Relaxed structures: Fm-3m CaSe(100) on P-62m CaAgP(10-10)

5 cells of CaSe(100) on 3 of CaAgP(10-10), with [011] along [0001]; the film is strained by +0.4% and −0.3% in the plane and +0.2% along its normal. The learned potential PET-MAD placed the film on the substrate, for up to three pairs of terminations. DFT then relaxed up to 6 Å on each side of the interface, with the rest of the substrate held and the rest of the film rigid, and the same atoms of each slab alone.

The interface (36 Ag, 71 Ca, 36 P and 35 Se atoms), relaxed in r2SCAN+rVV10:
178
Lattice="4.1728 0 0 0 21.012 0 0 0 56" pbc="T T F"
P 0.003 0.016 6.619
Ca 4.172 2.828 6.628
P 0.003 7.02 6.619
Ca 4.172 9.832 6.628
P 0.003 14.024 6.619
Ca 4.172 16.836 6.628
Ag 2.088 5.462 6.769
Ag 2.088 12.466 6.769
Ag 2.088 19.47 6.769
Ag 2.083 0.912 8.095
Ag 2.083 7.916 8.095
Ag 2.083 14.92 8.095
P 2.087 3.493 8.499
P 2.087 10.497 8.499
P 2.087 17.501 8.499
Ca 4.172 5.591 9.103
Ca 4.172 12.595 9.103
Ca 4.172 19.599 9.103
Ca 4.172 2.028 10.13
Ca 4.172 9.032 10.13
Ca 4.172 16.036 10.13
P 2.086 -0.001 10.64
P 2.086 7.003 10.64
P 2.086 14.007 10.64
Ag 2.086 4.381 11.109
Ag 2.086 11.385 11.109
Ag 2.086 18.389 11.109
Ag 2.086 1.744 12.632
P 0 3.502 12.632
Ca 0 6.391 12.632
Ag 2.086 8.747 12.632
P 0 10.506 12.632
Ca 0 13.395 12.632
Ag 2.086 15.751 12.632
P 0 17.51 12.632
Ca 0 20.399 12.632
Ag 2.086 4.381 14.155
Ag 2.086 11.385 14.155
Ag 2.086 18.389 14.155
P 2.086 0 14.654
P 2.086 7.004 14.654
P 2.086 14.008 14.654
Ca 0 2.057 15.135
Ca 0 9.061 15.135
Ca 0 16.065 15.135
Ca 0 5.559 16.196
Ca 0 12.563 16.196
Ca 0 19.567 16.196
P 2.086 3.502 16.676
P 2.086 10.506 16.676
P 2.086 17.51 16.676
Ag 2.086 0.879 17.175
Ag 2.086 7.883 17.175
Ag 2.086 14.887 17.175
P 0 0 18.698
Ca 0 2.889 18.698
Ag 2.086 5.245 18.698
P 0 7.004 18.698
Ca 0 9.893 18.698
Ag 2.086 12.249 18.698
P 0 14.008 18.698
Ca 0 16.897 18.698
Ag 2.086 19.253 18.698
Ag 2.086 0.879 20.221
Ag 2.086 7.883 20.221
Ag 2.086 14.887 20.221
P 2.086 3.502 20.72
P 2.086 10.506 20.72
P 2.086 17.51 20.72
Ca 0 5.559 21.2
Ca 0 12.563 21.2
Ca 0 19.567 21.2
Ca 0 2.057 22.261
Ca 0 9.061 22.261
Ca 0 16.065 22.261
P 2.086 0 22.742
P 2.086 7.004 22.742
P 2.086 14.008 22.742
Ag 2.086 4.381 23.241
Ag 2.086 11.385 23.241
Ag 2.086 18.389 23.241
Ag 2.086 1.771 24.73
P 0 3.523 24.735
P 4.172 10.496 24.719
Ag 2.086 15.758 24.712
P 0 17.547 24.68
Ca 4.172 20.426 24.739
Ag 2.086 8.725 24.768
Ca 4.172 13.383 24.756
Ca 4.172 6.39 24.852
Ag 2.083 11.43 26.209
Ag 2.084 18.458 26.211
Ag 2.083 4.412 26.315
P 2.085 14.002 26.738
P 2.085 20.988 26.739
P 2.085 6.971 26.976
Ca 4.172 16.244 27.137
Ca 4.171 2.092 27.217
Ca 4.171 9.168 27.261
Ca 4.172 19.566 28.368
Ca 4.172 12.571 28.509
P 2.085 10.658 28.622
P 2.085 3.403 28.691
Ca 4.172 5.345 28.66
P 2.086 17.673 28.704
Ag 2.085 15.229 28.869
Ag 2.082 0.845 29.118
Ag 2.082 8.195 29.219
Se 0.001 0.223 31.06
Ca 2.089 2.669 31.44
Ca 2.088 10.811 31.403
Se 0.003 8.58 31.456
Se 0.001 12.984 31.5
Ca 2.088 18.971 31.479
Se 0.002 4.652 31.717
Ca 2.088 15.077 31.822
Se 0.002 17.042 31.834
Ca 2.089 6.592 31.865
Ca 0.003 0.296 34.477
Se 2.089 2.385 34.478
Ca 0.003 8.736 34.534
Se 2.089 10.797 34.487
Ca 0.002 12.894 34.522
Se 2.089 19.27 34.53
Ca 0.003 4.491 34.597
Ca 0.002 17.136 34.626
Se 2.089 6.626 34.671
Se 2.089 14.978 34.666
Se 0.003 0.305 37.524
Ca 2.089 2.406 37.524
Se 0.003 4.508 37.524
Ca 2.089 6.609 37.524
Se 0.003 8.71 37.524
Ca 2.089 10.811 37.524
Se 0.003 12.912 37.524
Ca 2.089 15.014 37.524
Se 0.003 17.115 37.524
Ca 2.089 19.216 37.524
Ca 0.003 0.305 40.491
Se 2.089 2.406 40.491
Ca 0.003 4.508 40.491
Se 2.089 6.609 40.491
Ca 0.003 8.71 40.491
Se 2.089 10.811 40.491
Ca 0.003 12.912 40.491
Se 2.089 15.014 40.491
Ca 0.003 17.115 40.491
Se 2.089 19.216 40.491
Se 0.003 0.305 43.458
Ca 2.089 2.406 43.458
Se 0.003 4.508 43.458
Ca 2.089 6.609 43.458
Se 0.003 8.71 43.458
Ca 2.089 10.811 43.458
Se 0.003 12.912 43.458
Ca 2.089 15.014 43.458
Se 0.003 17.115 43.458
Ca 2.089 19.216 43.458
Ca 0.003 0.305 46.436
Se 2.087 2.406 46.395
Ca 0.003 4.507 46.436
Se 2.087 6.608 46.395
Ca 0.003 8.71 46.436
Se 2.087 10.811 46.395
Ca 0.003 12.912 46.436
Se 2.087 15.013 46.395
Ca 0.003 17.114 46.436
Se 2.087 19.215 46.395
Ca 2.09 2.405 49.289
Ca 2.09 6.608 49.289
Ca 2.09 10.81 49.289
Ca 2.09 15.013 49.289
Ca 2.09 19.215 49.289
Se 0.003 0.304 49.401
Se 0.003 4.507 49.401
Se 0.003 8.709 49.401
Se 0.003 12.912 49.401
Se 0.003 17.114 49.401

The strained slab of Fm-3m CaSe(100) alone (35 Ca and 35 Se atoms), relaxed in r2SCAN+rVV10:
70
Lattice="4.1728 0 0 0 21.012 0 0 0 32" pbc="T T F"
Se 0.003 0.309 7.089
Se 0.003 4.511 7.09
Se 0.003 8.714 7.09
Se 0.004 12.916 7.091
Se 0.004 17.118 7.09
Ca 2.091 2.411 7.203
Ca 2.088 6.613 7.202
Ca 2.09 10.815 7.202
Ca 2.09 15.017 7.203
Ca 2.091 19.219 7.203
Ca 0.003 0.31 10.055
Se 2.089 2.412 10.096
Ca 0.003 4.512 10.055
Se 2.088 6.614 10.096
Ca 0.002 8.715 10.055
Se 2.088 10.816 10.096
Ca 0.002 12.917 10.055
Se 2.088 15.019 10.096
Ca 0.003 17.119 10.055
Se 2.089 19.222 10.096
Se 0.004 0.311 13.034
Ca 2.09 2.412 13.034
Se 0.004 4.514 13.034
Ca 2.09 6.615 13.034
Se 0.004 8.716 13.034
Ca 2.09 10.817 13.034
Se 0.004 12.918 13.034
Ca 2.09 15.02 13.034
Se 0.004 17.121 13.034
Ca 2.09 19.222 13.034
Ca 0.004 0.311 16.001
Se 2.09 2.412 16.001
Ca 0.004 4.514 16.001
Se 2.09 6.615 16.001
Ca 0.004 8.716 16.001
Se 2.09 10.817 16.001
Ca 0.004 12.918 16.001
Se 2.09 15.02 16.001
Ca 0.004 17.121 16.001
Se 2.09 19.222 16.001
Se 0.004 0.311 18.967
Ca 2.09 2.412 18.967
Se 0.004 4.514 18.967
Ca 2.09 6.615 18.967
Se 0.004 8.716 18.967
Ca 2.09 10.817 18.967
Se 0.004 12.918 18.967
Ca 2.09 15.02 18.967
Se 0.004 17.121 18.967
Ca 2.09 19.222 18.967
Ca 0.004 0.311 21.946
Se 2.089 2.412 21.904
Ca 0.004 4.513 21.946
Se 2.089 6.614 21.904
Ca 0.004 8.716 21.946
Se 2.089 10.817 21.904
Ca 0.004 12.918 21.946
Se 2.089 15.019 21.904
Ca 0.004 17.12 21.946
Se 2.089 19.221 21.904
Ca 2.091 2.411 24.799
Ca 2.091 6.614 24.799
Ca 2.091 10.816 24.799
Ca 2.091 15.019 24.799
Ca 2.091 19.221 24.799
Se 0.004 0.31 24.911
Se 0.004 4.513 24.911
Se 0.004 8.715 24.911
Se 0.004 12.918 24.911
Se 0.004 17.12 24.911

The interface (36 Ag, 71 Ca, 36 P and 35 Se atoms), relaxed in r2SCAN+rVV10:
178
Lattice="4.1728 0 0 0 21.012 0 0 0 56" pbc="T T F"
Ag 2.085 1.207 6.5
Ag 2.085 8.211 6.5
Ag 2.085 15.215 6.5
P 2.087 3.642 6.766
P 2.087 10.646 6.766
P 2.087 17.65 6.766
Ca 0.001 5.488 7.025
Ca 0.001 12.492 7.025
Ca 0.001 19.496 7.025
Ca 4.171 2.212 8.309
Ca 4.171 9.216 8.309
Ca 4.171 16.22 8.309
P 2.086 6.979 8.71
P 2.086 13.983 8.71
P 2.086 20.987 8.71
Ag 2.081 4.417 9.257
Ag 2.081 11.421 9.257
Ag 2.081 18.425 9.257
Ca 4.172 6.405 10.726
Ca 4.172 13.409 10.726
Ca 4.172 20.413 10.726
Ag 2.087 1.753 10.758
P 0.002 3.528 10.823
Ag 2.087 8.757 10.758
P 0.002 10.532 10.823
Ag 2.087 15.761 10.758
P 0.002 17.536 10.823
Ag 2.086 4.381 12.269
Ag 2.086 11.385 12.269
Ag 2.086 18.389 12.269
P 2.086 0 12.768
P 2.086 7.004 12.768
P 2.086 14.008 12.768
Ca 0 2.057 13.248
Ca 0 9.061 13.248
Ca 0 16.065 13.248
Ca 0 5.559 14.309
Ca 0 12.563 14.309
Ca 0 19.567 14.309
P 2.086 3.502 14.79
P 2.086 10.506 14.79
P 2.086 17.51 14.79
Ag 2.086 0.879 15.288
Ag 2.086 7.883 15.288
Ag 2.086 14.887 15.288
P 0 0 16.811
Ca 0 2.889 16.811
Ag 2.086 5.245 16.811
P 0 7.004 16.811
Ca 0 9.893 16.811
Ag 2.086 12.249 16.811
P 0 14.008 16.811
Ca 0 16.897 16.811
Ag 2.086 19.253 16.811
Ag 2.086 0.879 18.334
Ag 2.086 7.883 18.334
Ag 2.086 14.887 18.334
P 2.086 3.502 18.833
P 2.086 10.506 18.833
P 2.086 17.51 18.833
Ca 0 5.559 19.314
Ca 0 12.563 19.314
Ca 0 19.567 19.314
Ca 0 2.057 20.375
Ca 0 9.061 20.375
Ca 0 16.065 20.375
P 2.086 0 20.855
P 2.086 7.004 20.855
P 2.086 14.008 20.855
Ag 2.086 4.381 21.354
Ag 2.086 11.385 21.354
Ag 2.086 18.389 21.354
Ag 2.086 1.744 22.877
P 0 3.502 22.877
Ca 0 6.391 22.877
Ag 2.086 8.747 22.877
P 0 10.506 22.877
Ca 0 13.395 22.877
Ag 2.086 15.751 22.877
P 0 17.51 22.877
Ca 0 20.399 22.877
Ag 2.087 11.354 24.331
Ag 2.088 4.386 24.434
Ag 2.086 18.4 24.396
P 2.087 14.014 24.82
P 2.088 6.999 24.884
P 2.087 20.999 24.888
Ca 0.001 2.045 25.427
Ca 0.002 9.013 25.37
Ca 0 16.057 25.376
Ca 0.001 12.523 26.263
Ca 0.002 5.625 26.505
Ca 0 19.544 26.474
P 2.088 10.501 26.862
P 2.089 3.541 27.034
P 2.085 17.448 27.091
Ag 2.086 14.835 27.304
Ag 2.088 0.873 27.42
Ag 2.089 7.994 27.46
Ag 2.089 12.386 28.697
P 0.003 13.86 28.695
P 0.002 0.072 28.787
Ag 2.09 5.577 28.833
Ca 0.001 10.105 28.813
Ca 0.002 2.851 28.939
P 0.005 7.227 28.947
Ca 4.168 16.579 28.931
Ag 2.086 19.381 28.934
Se 2.1 10.946 31.273
Se 2.1 2.815 31.416
Ca 0.015 13.339 31.43
Ca 0.018 0.512 31.586
Se 2.104 15.592 31.602
Ca 0.014 4.958 31.826
Ca 0.015 8.713 31.798
Se 2.104 19.499 31.839
Se 2.101 6.835 32.033
Ca 0.019 17.574 32.129
Se 0.017 13.225 34.532
Ca 2.103 2.73 34.643
Ca 2.103 11.123 34.595
Se 0.017 0.654 34.653
Se 0.016 4.779 34.749
Se 0.016 9.065 34.717
Ca 2.104 15.311 34.658
Ca 2.103 6.908 34.812
Ca 2.104 19.602 34.765
Se 0.018 17.436 34.853
Ca 0.017 0.627 37.668
Se 2.103 2.729 37.668
Ca 0.017 4.83 37.668
Se 2.103 6.931 37.668
Ca 0.017 9.032 37.668
Se 2.103 11.133 37.668
Ca 0.017 13.235 37.668
Se 2.103 15.336 37.668
Ca 0.017 17.437 37.668
Se 2.103 19.538 37.668
Se 0.017 0.627 40.635
Ca 2.103 2.729 40.635
Se 0.017 4.83 40.635
Ca 2.103 6.931 40.635
Se 0.017 9.032 40.635
Ca 2.103 11.133 40.635
Se 0.017 13.235 40.635
Ca 2.103 15.336 40.635
Se 0.017 17.437 40.635
Ca 2.103 19.538 40.635
Ca 0.017 0.627 43.602
Se 2.103 2.729 43.602
Ca 0.017 4.83 43.602
Se 2.103 6.931 43.602
Ca 0.017 9.032 43.602
Se 2.103 11.133 43.602
Ca 0.017 13.235 43.602
Se 2.103 15.336 43.602
Ca 0.017 17.437 43.602
Se 2.103 19.538 43.602
Se 0.015 0.627 46.538
Se 0.015 4.829 46.538
Se 0.015 9.032 46.538
Se 0.015 13.234 46.538
Se 0.015 17.436 46.538
Ca 2.104 2.728 46.58
Ca 2.104 6.931 46.58
Ca 2.104 11.133 46.58
Ca 2.104 15.335 46.58
Ca 2.104 19.538 46.58
Ca 0.018 0.626 49.433
Ca 0.018 4.829 49.433
Ca 0.018 9.031 49.433
Ca 0.018 13.233 49.433
Ca 0.018 17.436 49.433
Se 2.104 2.728 49.545
Se 2.104 6.93 49.545
Se 2.104 11.132 49.545
Se 2.104 15.335 49.545
Se 2.104 19.537 49.545

The interface (36 Ag, 71 Ca, 36 P and 35 Se atoms), relaxed in r2SCAN+rVV10:
178
Lattice="4.1728 0 0 0 21.012 0 0 0 57.6" pbc="T T F"
Ca 4.171 1.841 7.037
Ca 4.171 8.845 7.037
Ca 4.171 15.849 7.037
P 2.083 0.095 7.489
P 2.083 7.099 7.489
P 2.083 14.103 7.489
Ag 2.081 4.626 8.124
Ag 2.081 11.63 8.124
Ag 2.081 18.634 8.124
P 0 3.505 9.415
Ca 4.17 6.436 9.445
P 0 10.509 9.415
Ca 4.17 13.44 9.445
P 0 17.513 9.415
Ca 4.17 20.444 9.445
Ag 2.085 1.779 9.512
Ag 2.085 8.783 9.512
Ag 2.085 15.787 9.512
Ag 2.085 4.391 11.027
Ag 2.085 11.395 11.027
Ag 2.085 18.399 11.027
P 2.085 0.011 11.53
P 2.085 7.015 11.53
P 2.085 14.019 11.53
Ca 0 2.057 11.978
Ca 0 9.061 11.978
Ca 0 16.065 11.978
Ca 0 5.559 13.039
Ca 0 12.563 13.039
Ca 0 19.567 13.039
P 2.086 3.502 13.519
P 2.086 10.506 13.519
P 2.086 17.51 13.519
Ag 2.086 0.879 14.018
Ag 2.086 7.883 14.018
Ag 2.086 14.887 14.018
P 0 0 15.541
Ca 0 2.889 15.541
Ag 2.086 5.245 15.541
P 0 7.004 15.541
Ca 0 9.893 15.541
Ag 2.086 12.249 15.541
P 0 14.008 15.541
Ca 0 16.897 15.541
Ag 2.086 19.253 15.541
Ag 2.086 0.879 17.064
Ag 2.086 7.883 17.064
Ag 2.086 14.887 17.064
P 2.086 3.502 17.563
P 2.086 10.506 17.563
P 2.086 17.51 17.563
Ca 0 5.559 18.043
Ca 0 12.563 18.043
Ca 0 19.567 18.043
Ca 0 2.057 19.105
Ca 0 9.061 19.105
Ca 0 16.065 19.105
P 2.086 0 19.585
P 2.086 7.004 19.585
P 2.086 14.008 19.585
Ag 2.086 4.381 20.084
Ag 2.086 11.385 20.084
Ag 2.086 18.389 20.084
Ag 2.086 1.744 21.607
P 0 3.502 21.607
Ca 0 6.391 21.607
Ag 2.086 8.747 21.607
P 0 10.506 21.607
Ca 0 13.395 21.607
Ag 2.086 15.751 21.607
P 0 17.51 21.607
Ca 0 20.399 21.607
Ag 2.086 4.381 23.13
Ag 2.086 11.385 23.13
Ag 2.086 18.389 23.13
P 2.086 0 23.629
P 2.086 7.004 23.629
P 2.086 14.008 23.629
Ca 0 2.057 24.109
Ca 0 9.061 24.109
Ca 0 16.065 24.109
Ca 4.172 5.536 25.139
Ca 4.172 12.555 25.192
Ca 4.172 19.56 25.189
P 2.085 3.497 25.636
P 2.086 10.513 25.629
P 2.085 17.495 25.642
Ag 2.087 0.88 26.132
Ag 2.088 7.885 26.056
Ag 2.08 14.845 26.131
Ag 2.083 5.291 27.615
P 4.171 7.031 27.595
Ag 2.083 19.275 27.635
P 4.171 0.038 27.747
Ca 4.168 2.962 27.735
Ca 4.171 9.907 27.669
Ag 2.086 12.252 27.703
Ca 4.17 16.842 27.698
P 4.172 13.93 27.796
Ag 2.082 8.029 28.939
Ag 2.076 1.176 29.061
Ag 2.083 15.019 29.084
P 2.083 17.53 29.624
P 2.082 3.7 29.694
P 2.085 10.447 29.667
Ca 4.169 5.549 30.009
Ca 4.17 19.344 30.046
Ca 4.171 12.221 30.216
Ca 2.083 8.98 32.401
Ca 2.083 17.092 32.497
Se 4.169 6.711 32.616
Se 4.169 14.925 32.586
Ca 2.083 4.408 32.77
Se 4.17 19.337 32.843
Se 4.169 2.406 32.894
Se 4.169 11.004 32.921
Ca 2.083 0.447 32.983
Ca 2.083 12.996 33.123
Se 2.083 4.606 35.736
Ca 4.169 6.711 35.658
Se 2.082 8.783 35.665
Ca 4.168 15.117 35.727
Se 2.082 17.165 35.654
Se 2.083 0.355 35.828
Ca 4.169 2.498 35.784
Ca 4.168 10.831 35.798
Ca 4.169 19.258 35.764
Se 2.082 13.007 35.875
Ca 2.082 0.378 38.713
Se 4.169 2.479 38.713
Ca 2.082 4.581 38.713
Se 4.169 6.682 38.713
Ca 2.082 8.783 38.713
Se 4.169 10.884 38.713
Ca 2.082 12.985 38.713
Se 4.169 15.087 38.713
Ca 2.082 17.188 38.713
Se 4.169 19.289 38.713
Se 2.082 0.378 41.68
Ca 4.169 2.479 41.68
Se 2.082 4.581 41.68
Ca 4.169 6.682 41.68
Se 2.082 8.783 41.68
Ca 4.169 10.884 41.68
Se 2.082 12.985 41.68
Ca 4.169 15.087 41.68
Se 2.082 17.188 41.68
Ca 4.169 19.289 41.68
Ca 2.082 0.378 44.647
Se 4.169 2.479 44.647
Ca 2.082 4.581 44.647
Se 4.169 6.682 44.647
Ca 2.082 8.783 44.647
Se 4.169 10.884 44.647
Ca 2.082 12.985 44.647
Se 4.169 15.087 44.647
Ca 2.082 17.188 44.647
Se 4.169 19.289 44.647
Se 2.081 0.378 47.584
Ca 4.169 2.479 47.625
Se 2.081 4.58 47.584
Ca 4.169 6.682 47.625
Se 2.081 8.782 47.584
Ca 4.169 10.884 47.625
Se 2.081 12.985 47.584
Ca 4.169 15.086 47.625
Se 2.081 17.187 47.584
Ca 4.169 19.289 47.625
Ca 2.083 0.377 50.478
Ca 2.083 4.58 50.478
Ca 2.083 8.782 50.478
Ca 2.083 12.984 50.478
Ca 2.083 17.187 50.478
Se 4.169 2.478 50.59
Se 4.169 6.681 50.59
Se 4.169 10.883 50.59
Se 4.169 15.086 50.59
Se 4.169 19.288 50.59
